Relaxed point defects in CuLaBaO4 (C2/m)

Each is one defect in a periodic cell, named by the atoms that it adds and removes. Nearby atoms may have rearranged, and its site needn't be the most stable one. Unless it was free, the lattice is the bulk crystal's, which may come from another functional.

One O vacancy (Ba12Cu12La12O47), relaxed in r2SCAN:
83
Lattice="4.4455 5.8085 7.3921 11.2335 19.3591 7.3243 -6.7877 9.6788 0.0712" pbc="T T T"
Cu -6.048 9.644 0.521
La -1.46 5.795 1.829
La -1.449 9.656 1.84
O 0.178 3.829 2.311
O 0.127 7.723 2.42
Ba 1.929 5.794 2.869
Ba 1.918 9.651 2.868
O 4.474 9.642 3.351
O -2.304 15.5 3.425
O -2.307 11.625 3.462
Cu -0.455 7.75 4.245
Cu -0.442 11.616 4.232
O -0.425 13.557 4.212
Cu -0.433 15.485 4.196
O -0.436 17.405 4.186
Cu -0.442 19.337 4.213
O -0.445 9.683 4.266
O 1.415 7.76 5.021
O 1.425 11.604 4.997
O 1.428 15.501 4.97
O 1.43 19.345 4.977
Ba 3.963 7.695 5.484
Ba 3.931 11.515 5.469
Ba -2.824 13.554 5.544
Ba 3.934 15.534 5.467
Ba 3.977 19.369 5.482
O 5.769 9.604 6.029
O 5.749 17.436 6.016
O -1.035 11.619 6.141
O -1.009 15.46 6.145
La 7.435 15.569 6.545
La 7.38 19.389 6.541
La 0.676 13.536 6.629
La 0.664 17.349 6.623
La 0.691 21.163 6.624
O 3.273 13.51 7.295
O 3.059 9.62 7.408
O 3.07 17.441 7.4
O 9.52 19.334 7.395
O 2.963 21.309 7.426
O 2.802 25.2 7.456
O 5.237 11.628 7.778
Cu 5.204 13.523 7.817
O 5.212 15.426 7.784
O 5.203 7.648 7.866
Cu 5.18 9.641 7.853
Cu 5.176 17.422 7.867
O 5.164 19.381 7.905
Cu 5.18 21.318 7.893
O 5.142 23.262 7.892
Cu 5.162 25.183 7.876
O 5.186 27.119 7.851
O 7.17 13.515 8.128
O 0.879 15.413 8.33
O 7.597 25.225 8.309
O 7.282 17.414 8.367
O 0.596 19.308 8.4
O 7.342 21.348 8.369
La 9.692 17.428 9.095
La 9.725 21.261 9.111
La 2.952 19.337 9.236
La 2.941 23.256 9.212
O 11.41 19.324 9.508
O 4.61 17.41 9.718
O 4.596 21.311 9.716
O 4.586 25.199 9.697
Ba 6.396 27.096 10.239
Ba 6.397 19.354 10.28
Ba 6.409 23.261 10.256
Ba 6.386 30.939 10.257
O 8.958 23.206 10.753
O 8.902 27.117 10.824
O 8.988 19.324 10.884
Cu 10.797 23.22 11.528
O 10.795 25.173 11.535
O 10.762 17.485 11.647
Cu 10.766 19.328 11.574
O 10.753 21.173 11.588
O 12.65 23.2 12.268
O 5.682 29.014 12.478
Ba 8.384 29.053 12.881
O 10.181 27.146 13.451
La 11.867 29.059 13.942
